Relaxed crystal structures

TiSn7O16 (Immm), relaxed in HSE06:
{"group": "Immm", "cell": {"a": 6.69, "b": 6.699, "c": 12.643}, "sites": [["Ti", "2a", 0, 0, 0], ["Sn", "2c", 0.5, 0.5, 0], ["Sn", "4i", 0, 0, 0.2474], ["Sn", "4j", 0.5, 0, 0.1236], ["Sn", "4j", 0.5, 0, 0.3758], ["O", "4e", 0.2989, 0, 0], ["O", "4f", 0.1953, 0.5, 0], ["O", "8l", 0, 0.19, 0.1187], ["O", "8l", 0, 0.1942, 0.374], ["O", "8m", 0.306, 0, 0.25]]}

Pb7TiO16 (Immm), relaxed in HSE06:
{"group": "Immm", "cell": {"a": 6.951, "b": 6.959, "c": 13.264}, "sites": [["Ti", "2a", 0, 0, 0], ["Pb", "2c", 0.5, 0.5, 0], ["Pb", "4i", 0, 0, 0.2449], ["Pb", "4j", 0.5, 0, 0.1222], ["Pb", "4j", 0.5, 0, 0.3762], ["O", "4e", 0.2931, 0, 0], ["O", "4f", 0.195, 0.5, 0], ["O", "8l", 0, 0.1845, 0.1127], ["O", "8l", 0, 0.1931, 0.373], ["O", "8m", 0.3073, 0, 0.2501]]}

ZrGe7O16 (Immm), relaxed in HSE06:
{"group": "Immm", "cell": {"a": 6.376, "b": 6.294, "c": 11.645}, "sites": [["Zr", "2a", 0, 0, 0], ["Ge", "2c", 0.5, 0.5, 0], ["Ge", "4i", 0, 0, 0.255], ["Ge", "4j", 0.5, 0, 0.1256], ["Ge", "4j", 0.5, 0, 0.3711], ["O", "4e", 0.3183, 0, 0], ["O", "4f", 0.1894, 0.5, 0], ["O", "8l", 0, 0.2022, 0.1376], ["O", "8l", 0, 0.192, 0.3774], ["O", "8m", 0.3059, 0, 0.2476]]}

TiGe7O16 (Immm), relaxed in HSE06:
{"group": "Immm", "cell": {"a": 6.276, "b": 6.259, "c": 11.501}, "sites": [["Ti", "2a", 0, 0, 0], ["Ge", "2c", 0.5, 0.5, 0], ["Ge", "4i", 0, 0, 0.2515], ["Ge", "4j", 0.5, 0, 0.1249], ["Ge", "4j", 0.5, 0, 0.3738], ["O", "4e", 0.3097, 0, 0], ["O", "4f", 0.1924, 0.5, 0], ["O", "8l", 0, 0.1968, 0.1288], ["O", "8l", 0, 0.1932, 0.3758], ["O", "8m", 0.3059, 0, 0.249]]}

ZrSn7O16 (Immm), relaxed in HSE06:
{"group": "Immm", "cell": {"a": 6.755, "b": 6.739, "c": 12.786}, "sites": [["Zr", "2a", 0, 0, 0], ["Sn", "2c", 0.5, 0.5, 0], ["Sn", "4i", 0, 0, 0.2511], ["Sn", "4j", 0.5, 0, 0.1248], ["Sn", "4j", 0.5, 0, 0.374], ["O", "4e", 0.3079, 0, 0], ["O", "4f", 0.1931, 0.5, 0], ["O", "8l", 0, 0.1955, 0.1271], ["O", "8l", 0, 0.1938, 0.3756], ["O", "8m", 0.3055, 0, 0.2492]]}

ZrO2 (P42/mnm), relaxed in HSE06:
{"group": "P4_2/mnm", "cell": {"a": 4.856, "c": 3.246}, "sites": [["Zr", "2a", 0, 0, 0], ["O", "4f", 0.3062, 0.3062, 0]]}
